Relaxed structures: Ir(001) on Nb2O5(110) (B-type pentoxide structure)

The metal film is strained to fit the substrate, and the learned potential PET-MAD placed it. DFT then relaxed the substrate's upper half and the film's two nearest planes, with the rest of the film rigid.

The substrate's slab alone (16 Nb and 40 O atoms), relaxed in r2SCAN+rVV10:
56
Lattice="3.8886 6.6307 0 -7.2087 6.6307 0 0 0 27.1994" pbc="T T F"
O -0.349 4.59 5.5
O -2.009 11.22 5.5
O 0.238 0.98 5.635
O -1.422 7.611 5.635
Nb 0.198 2.82 6.123
Nb -1.462 9.451 6.123
O -4.508 7.196 6.574
O 1.041 7.196 6.574
Nb -6.205 6.073 6.728
Nb -0.657 6.073 6.728
O -5.332 9.686 6.653
O 0.217 9.686 6.653
O -0.984 2.692 7.504
O -2.645 9.323 7.504
O -2.113 5.454 7.614
O -3.773 12.084 7.614
Nb -4.281 8.409 7.975
Nb 1.267 8.409 7.975
O -4.952 5.135 8.111
O 0.596 5.135 8.111
O -6.147 7.551 8.455
O -0.598 7.551 8.455
O -3.348 7.197 9.093
O 2.2 7.197 9.093
O -3.047 3.235 9.247
Nb -3.516 5.09 9.238
Nb 2.033 5.09 9.238
O -4.707 9.866 9.247
Nb 0.161 1.072 10.203
O -0.207 2.877 10.216
O -1.647 5.551 10.235
Nb -1.499 7.702 10.203
O -1.867 9.507 10.216
O -3.307 12.181 10.235
O -4.397 5.213 10.954
O 1.152 5.213 10.954
O -5.581 7.627 11.316
O -0.032 7.627 11.316
Nb -0.716 4.404 11.419
Nb -2.376 11.034 11.419
O -2.862 7.303 11.787
O 2.686 7.303 11.787
O -2.336 3.457 11.886
O -3.997 10.088 11.886
Nb -4.339 6.704 12.669
Nb 1.209 6.704 12.669
O 0.334 3.102 12.764
O -6.059 5.585 12.83
O -0.51 5.585 12.83
O -1.326 9.732 12.764
Nb -3.53 3.324 13.265
Nb -5.19 9.955 13.265
O -3.581 5.168 13.756
O 1.967 5.168 13.756
O -4.637 8.185 13.894
O 0.912 8.185 13.894

The strained film alone (40 Ir atoms), relaxed in r2SCAN+rVV10:
40
Lattice="3.8886 6.6307 0 -7.2087 6.6307 0 0 0 27.1994" pbc="T T F"
Ir -1.664 3.505 16.064
Ir 0.945 4.168 16.064
Ir -4.936 5.494 16.064
Ir -2.328 6.157 16.064
Ir 0.28 6.82 16.064
Ir 2.889 7.483 16.064
Ir -5.6 8.146 16.064
Ir -2.992 8.809 16.064
Ir -0.384 9.473 16.064
Ir -3.656 11.462 16.064
Ir -0.027 2.51 17.885
Ir -3.299 4.499 17.885
Ir -0.691 5.162 17.885
Ir 1.918 5.825 17.885
Ir -6.571 6.488 17.885
Ir -3.963 7.152 17.885
Ir -1.355 7.815 17.885
Ir 1.254 8.478 17.885
Ir -4.627 9.804 17.885
Ir -2.019 10.467 17.885
Ir -1.662 3.506 19.819
Ir 0.946 4.169 19.819
Ir -4.935 5.495 19.819
Ir -2.326 6.158 19.819
Ir 0.282 6.821 19.819
Ir 2.89 7.484 19.819
Ir -5.599 8.147 19.819
Ir -2.991 8.81 19.819
Ir -0.382 9.473 19.819
Ir -3.654 11.462 19.819
Ir -0.026 2.511 21.736
Ir -3.299 4.5 21.736
Ir -0.69 5.163 21.736
Ir 1.918 5.826 21.736
Ir -6.571 6.489 21.736
Ir -3.963 7.152 21.736
Ir -1.354 7.816 21.736
Ir 1.254 8.479 21.736
Ir -4.627 9.805 21.736
Ir -2.018 10.468 21.736
